Relaxed crystal structures

CeZn5 (P6/mmm), relaxed in r2SCAN:
{"group": "P6/mmm", "cell": {"a": 5.37, "c": 4.19}, "sites": [["Ce", "1a", 0, 0, 0], ["Zn", "2c", "1/3", "2/3", 0], ["Zn", "3g", 0.5, 0, 0.5]]}

CeMg6Zn3 (P6/mmm), relaxed in r2SCAN:
{"group": "P6/mmm", "cell": {"a": 8.982, "c": 3.048}, "sites": [["Ce", "1a", 0, 0, 0], ["Mg", "6m", 0.2062, 0.4124, 0.5], ["Zn", "3f", 0.5, 0, 0]]}

LaMg6Zn3 (P6/mmm), no spin, relaxed in r2SCAN:
{"group": "P6/mmm", "cell": {"a": 8.975, "c": 3.125}, "sites": [["La", "1a", 0, 0, 0], ["Mg", "6m", 0.208, 0.416, 0.5], ["Zn", "3f", 0.5, 0, 0]]}

CeMg8Zn (C2/m), relaxed in r2SCAN:
{"group": "C2/m", "cell": {"a": 22.735, "b": 3.265, "c": 13.636, "beta": 117.61}, "sites": [["Ce", "4i", 0.216, 0, 0.9059], ["Zn", "4i", 0.1949, 0, 0.1817], ["Mg", "2a", 0, 0, 0], ["Mg", "2c", 0, 0, 0.5], ["Mg", "4i", -0.0175, 0, 0.2247], ["Mg", "4i", 0.6148, 0, 0.9892], ["Mg", "4i", 0.5977, 0, 0.2056], ["Mg", "4i", 0.5897, 0, 0.4339], ["Mg", "4i", 0.5987, 0, 0.6875], ["Mg", "4i", 0.1969, 0, 0.4044], ["Mg", "4i", 0.2034, 0, 0.6461]]}

LaMg8Zn (C2/m), no spin, relaxed in r2SCAN:
{"group": "C2/m", "cell": {"a": 22.791, "b": 3.253, "c": 14.027, "beta": 117.25}, "sites": [["La", "4i", 0.209, 0, 0.889], ["Zn", "4i", 0.1982, 0, 0.1967], ["Mg", "2a", 0, 0, 0], ["Mg", "2c", 0, 0, 0.5], ["Mg", "4i", -0.0249, 0, 0.2112], ["Mg", "4i", 0.6199, 0, 1.0045], ["Mg", "4i", 0.5956, 0, 0.2067], ["Mg", "4i", 0.5828, 0, 0.4215], ["Mg", "4i", 0.5937, 0, 0.6786], ["Mg", "4i", 0.1959, 0, 0.4046], ["Mg", "4i", 0.1974, 0, 0.6327]]}

CeMg2Ni (Cmcm), relaxed in r2SCAN:
{"group": "Cmcm", "cell": {"a": 4.341, "b": 9.777, "c": 8.116}, "sites": [["Ce", "4c", 0, 0.4473, 0.25], ["Ni", "4c", 0, 0.7133, 0.25], ["Mg", "8f", 0, 0.1563, 0.0535]]}

ZnIn9 (C2/m), no spin, relaxed in r2SCAN:
{"group": "C2/m", "cell": {"a": 24.186, "b": 3.323, "c": 13.745, "beta": 114.18}, "sites": [["In", "4i", 0.2169, 0, 0.8888], ["Zn", "4i", 0.2012, 0, 0.1728], ["In", "2a", 0, 0, 0], ["In", "2c", 0, 0, 0.5], ["In", "4i", -0.006, 0, 0.2261], ["In", "4i", 0.6228, 0, 0.9697], ["In", "4i", 0.6044, 0, 0.1922], ["In", "4i", 0.5954, 0, 0.4315], ["In", "4i", 0.5982, 0, 0.7053], ["In", "4i", 0.202, 0, 0.3961], ["In", "4i", 0.1946, 0, 0.6426]]}

CeMg8Zn (Cm), relaxed in r2SCAN:
{"group": "Cm", "cell": {"a": 25.811, "b": 3.253, "c": 12.133, "beta": 117.92}, "sites": [["Ce", "2a", 0.993, 0, 0], ["Ce", "2a", 0.4015, 0, -0.0152], ["Mg", "2a", 0.8035, 0, 0.0426], ["Mg", "2a", 0.1905, 0, -0.0458], ["Mg", "2a", 0.6077, 0, 0.0118], ["Zn", "2a", 0.5399, 0, 0.2462], ["Mg", "2a", 0.9518, 0, 0.2583], ["Mg", "2a", 0.3553, 0, 0.2895], ["Mg", "2a", 0.7371, 0, 0.2094], ["Mg", "2a", 0.1385, 0, 0.2639], ["Mg", "2a", 0.0879, 0, 0.4601], ["Mg", "2a", 0.2838, 0, 0.4551], ["Mg", "2a", 0.4968, 0, 0.5079], ["Mg", "2a", 0.7006, 0, 0.5272], ["Mg", "2a", 0.9011, 0, 0.5357], ["Zn", "2a", 0.4391, 0, 0.7508], ["Mg", "2a", 1.0362, 0, 0.7619], ["Mg", "2a", 0.2533, 0, 0.7842], ["Mg", "2a", 0.6333, 0, 0.7085], ["Mg", "2a", 0.8392, 0, 0.7068]]}

CeMg8Zn (Cm), relaxed in r2SCAN:
{"group": "Cm", "cell": {"a": 26.577, "b": 3.223, "c": 12.074, "beta": 119.74}, "sites": [["Ce", "2a", 0.994, 0, 0], ["Ce", "2a", 0.412, 0, 0.0169], ["Mg", "2a", 0.7943, 0, -0.0089], ["Mg", "2a", 0.1952, 0, -0.0122], ["Mg", "2a", 0.5926, 0, -0.0353], ["Mg", "2a", 0.5584, 0, 0.2736], ["Zn", "2a", 0.9713, 0, 0.2829], ["Mg", "2a", 0.3715, 0, 0.2423], ["Mg", "2a", 0.7624, 0, 0.2358], ["Mg", "2a", 0.1527, 0, 0.2269], ["Mg", "2a", 0.0926, 0, 0.5119], ["Mg", "2a", 0.2862, 0, 0.4818], ["Mg", "2a", 0.4909, 0, 0.5057], ["Mg", "2a", 0.6888, 0, 0.4918], ["Mg", "2a", 0.8863, 0, 0.479], ["Mg", "2a", 0.4195, 0, 0.7234], ["Zn", "2a", 0.0137, 0, 0.7376], ["Mg", "2a", 0.2175, 0, 0.7435], ["Mg", "2a", 0.6121, 0, 0.744], ["Mg", "2a", 0.819, 0, 0.7368]]}

CeMg8Zn (C2/m), relaxed in r2SCAN:
{"group": "C2/m", "cell": {"a": 26.787, "b": 3.24, "c": 11.559, "beta": 116.22}, "sites": [["Ce", "4i", 0.7947, 0, 0.0168], ["Zn", "4i", 0.326, 0, 0.2769], ["Mg", "2a", 0, 0, 0], ["Mg", "4i", 0.4045, 0, 0.0115], ["Mg", "4i", 0.5253, 0, 0.2542], ["Mg", "4i", 0.9193, 0, 0.2584], ["Mg", "4i", 0.7341, 0, 0.26], ["Mg", "4i", 0.1269, 0, 0.2412], ["Mg", "2d", 0, 0.5, 0.5], ["Mg", "4i", 0.1044, 0, 0.5046], ["Mg", "4i", 0.301, 0, 0.5093]]}
